Relaxed structures from a DFT study of one Sc atom on free-standing pristine monolayer 1T-TiS2

They can include metastable forms and reference structures, such as a clean host or a free molecule. Learned potentials proposed many of the starting structures, and made any amorphous part.

A slab (S32ScTi16), relaxed in r2SCAN+rVV10:
49
Lattice="13.645 0 0 -6.8225 11.8169 0 0 0 17" pbc="T T F"
S 11.037 2.479 6.441
S -4.229 11.342 6.447
S 5.927 11.35 6.441
S 2.52 11.36 6.441
S 0.85 2.455 6.498
S 4.299 2.479 6.457
S 7.669 2.466 6.481
S -0.857 5.415 6.471
S 2.564 5.414 6.473
S 5.974 5.378 6.459
S 9.367 5.373 6.453
S 7.678 8.33 6.45
S -2.561 8.371 6.502
S 0.852 8.375 6.472
S 4.27 8.377 6.5
S -0.822 11.359 6.451
Ti 7.658 10.351 7.595
Ti 2.661 1.554 7.818
Ti 12.666 1.578 7.829
Ti 9.417 7.239 7.845
Ti 5.957 7.258 7.823
Ti -2.414 10.383 7.841
Ti 4.114 10.4 7.829
Ti 6.013 1.495 7.933
Ti 9.337 1.502 7.915
Ti -2.556 4.436 7.906
Ti 0.842 4.444 7.865
Ti 4.245 4.442 7.907
Ti 7.681 4.385 7.933
Ti -0.844 7.381 7.876
Ti 2.545 7.39 7.865
Ti 0.85 10.334 7.904
S 0.846 0.504 9.291
S 4.265 0.497 9.285
S 7.671 0.494 9.336
S 11.07 0.502 9.286
S -0.853 3.448 9.305
S 2.558 3.441 9.294
S 9.378 3.449 9.338
S 5.962 3.451 9.329
S -2.559 6.404 9.315
S 0.853 6.401 9.295
S 4.267 6.403 9.296
S 7.672 6.397 9.288
S -4.256 9.352 9.3
S -0.856 9.355 9.313
S 2.557 9.356 9.304
S 5.957 9.357 9.292
Sc -5.967 10.34 10.559

A slab (S32ScTi16), relaxed in r2SCAN+rVV10:
49
Lattice="13.645 0 0 -6.8225 11.8169 0 0 0 17" pbc="T T F"
S 0.775 2.467 6.44
S 4.266 2.458 6.447
S 11.014 2.475 6.442
S -0.935 5.411 6.442
S -4.295 11.264 6.447
S 7.673 2.475 6.45
S 2.521 5.388 6.5
S 5.97 5.413 6.457
S 9.341 5.399 6.478
S -2.605 8.305 6.45
S 0.815 8.348 6.472
S 4.235 8.347 6.473
S 7.643 8.311 6.457
S -0.887 11.304 6.499
S 2.524 11.308 6.472
S 5.94 11.311 6.5
Ti 2.505 1.468 7.594
Ti 6.081 1.498 7.84
Ti 12.608 1.516 7.83
Ti 0.692 4.512 7.83
Ti 4.333 4.486 7.819
Ti -2.556 10.172 7.84
Ti 7.628 10.192 7.819
Ti 9.345 1.452 7.906
Ti 7.685 4.428 7.93
Ti 11.01 4.435 7.915
Ti 9.353 7.318 7.93
Ti -0.884 7.369 7.906
Ti 2.513 7.376 7.866
Ti 5.916 7.376 7.908
Ti 0.829 10.313 7.876
Ti 4.215 10.323 7.866
S 0.807 0.472 9.29
S 4.239 0.467 9.297
S 7.637 0.471 9.314
S 11.051 0.471 9.305
S -0.904 3.436 9.287
S 2.518 3.435 9.29
S 5.937 3.43 9.284
S 9.342 3.428 9.336
S -2.597 6.383 9.336
S 0.818 6.382 9.305
S 4.23 6.374 9.296
S 7.635 6.384 9.326
S -4.301 9.331 9.284
S -0.889 9.338 9.314
S 2.524 9.335 9.296
S 5.941 9.337 9.296
Sc 2.528 1.454 10.56

A slab (S32ScTi16), relaxed in r2SCAN+rVV10:
49
Lattice="13.645 0 0 -6.8225 11.8169 0 0 0 17" pbc="T T F"
Sc 11.09 0.491 6.493
S 4.261 2.468 7.644
S 11.082 2.531 7.609
S -0.853 5.426 7.641
S 2.561 5.414 7.649
S 5.964 5.415 7.644
S 9.372 5.42 7.632
S -2.557 8.369 7.625
S 0.844 8.365 7.641
S 7.677 8.36 7.632
S -4.255 11.328 7.631
S -0.86 11.33 7.631
S 2.497 11.295 7.609
S 6.032 11.288 7.606
S 0.852 2.463 7.661
S 7.672 2.463 7.657
S 4.263 8.37 7.661
Ti -4.262 7.39 9.036
Ti -0.861 7.39 9.034
Ti -2.563 10.337 9.034
Ti 2.588 1.472 9.067
Ti 5.934 1.483 9.062
Ti 4.259 4.432 9.087
Ti 0.868 4.457 9.073
Ti 7.652 4.459 9.062
Ti -2.573 4.582 9.08
Ti 2.547 7.362 9.072
Ti 5.988 7.359 9.069
Ti -5.828 10.256 9.081
Ti 0.714 10.276 9.079
Ti -0.757 1.529 9.164
Ti 9.287 1.531 9.161
Ti 4.27 10.233 9.165
S 11.081 0.496 10.412
S 0.867 0.476 10.471
S 4.261 0.489 10.478
S 7.654 0.478 10.47
S 5.963 3.45 10.473
S -0.865 3.469 10.468
S 2.557 3.45 10.476
S 9.382 3.472 10.471
S -2.557 6.429 10.503
S 0.845 6.406 10.479
S 4.26 6.401 10.476
S 7.676 6.404 10.48
S -4.232 9.337 10.507
S -0.877 9.34 10.501
S 2.534 9.355 10.466
S 5.993 9.351 10.472

A slab (S32ScTi16), relaxed in r2SCAN+rVV10:
49
Lattice="13.645 0 0 -6.8225 11.8169 0 0 0 17" pbc="T T F"
S 0.883 2.469 6.529
S 4.293 2.483 6.495
S 7.647 2.488 6.493
S 11.069 2.473 6.53
S -0.846 5.424 6.523
S 2.572 5.419 6.517
S 5.975 5.394 6.495
S 9.385 5.421 6.523
S -2.55 8.375 6.529
S 0.858 8.375 6.522
S 4.282 8.356 6.529
S 7.68 8.351 6.528
S -4.237 11.344 6.528
S -0.847 11.333 6.523
S 2.548 11.35 6.528
S 5.981 11.329 6.585
Ti -0.849 1.591 7.831
Ti -5.872 10.293 7.837
Ti 4.175 10.297 7.831
Ti 2.703 1.546 7.919
Ti 9.239 1.568 7.918
Ti -2.574 4.462 7.934
Ti 0.871 4.464 7.924
Ti 5.992 7.24 7.919
Ti -4.235 7.365 7.942
Ti -0.843 7.389 7.91
Ti 2.551 7.37 7.923
Ti -2.519 10.342 7.94
Ti 0.825 10.35 7.933
Ti 5.976 1.489 7.966
Ti 4.277 4.433 7.96
Ti 7.677 4.435 7.966
S -0.844 3.452 9.337
S 0.856 6.41 9.347
S -4.259 9.362 9.345
S 2.567 9.36 9.335
S 0.92 0.529 9.389
S 4.275 0.495 9.37
S 7.671 0.497 9.368
S 11.031 0.534 9.391
S 2.572 3.459 9.355
S 5.971 3.456 9.375
S 9.384 3.463 9.369
S -2.546 6.409 9.356
S 4.268 6.397 9.355
S 7.687 6.405 9.37
S 5.979 9.294 9.389
S -0.845 9.356 9.356
Sc 5.972 11.333 10.507

A slab (S32ScTi16), relaxed in r2SCAN+rVV10:
49
Lattice="13.645 0 0 -6.8225 11.8169 0 0 0 17" pbc="T T F"
S 0.774 2.479 6.529
S 4.232 2.472 6.532
S 7.642 2.487 6.497
S 10.999 2.492 6.493
S -0.909 5.426 6.523
S 2.505 5.428 6.523
S 5.921 5.422 6.518
S 9.323 5.399 6.496
S -2.614 8.358 6.528
S 0.802 8.382 6.527
S 4.21 8.381 6.523
S 7.631 8.36 6.531
S 2.505 11.339 6.521
S -0.886 11.351 6.528
S 5.899 11.355 6.53
S -4.315 11.334 6.587
Ti 2.496 1.595 7.834
Ti -2.52 10.3 7.838
Ti 7.524 10.301 7.833
Ti 6.051 1.552 7.921
Ti 12.593 1.574 7.922
Ti 0.778 4.47 7.934
Ti 4.219 4.468 7.926
Ti 9.341 7.245 7.917
Ti -0.886 7.37 7.939
Ti 2.507 7.397 7.908
Ti 5.899 7.372 7.924
Ti 0.833 10.348 7.94
Ti 4.177 10.357 7.933
Ti 9.328 1.493 7.965
Ti 7.627 4.438 7.964
Ti 11.028 4.438 7.966
S 2.504 3.459 9.339
S 4.205 6.415 9.348
S -0.907 9.367 9.344
S 5.916 9.364 9.337
S 0.734 0.537 9.396
S 4.271 0.533 9.393
S 7.627 0.5 9.37
S 11.021 0.501 9.37
S -0.911 3.47 9.37
S 5.923 3.465 9.357
S 9.322 3.46 9.374
S -2.607 6.411 9.369
S 0.804 6.416 9.355
S 7.62 6.402 9.356
S -4.314 9.296 9.39
S 2.506 9.361 9.356
Sc -4.322 11.335 10.507
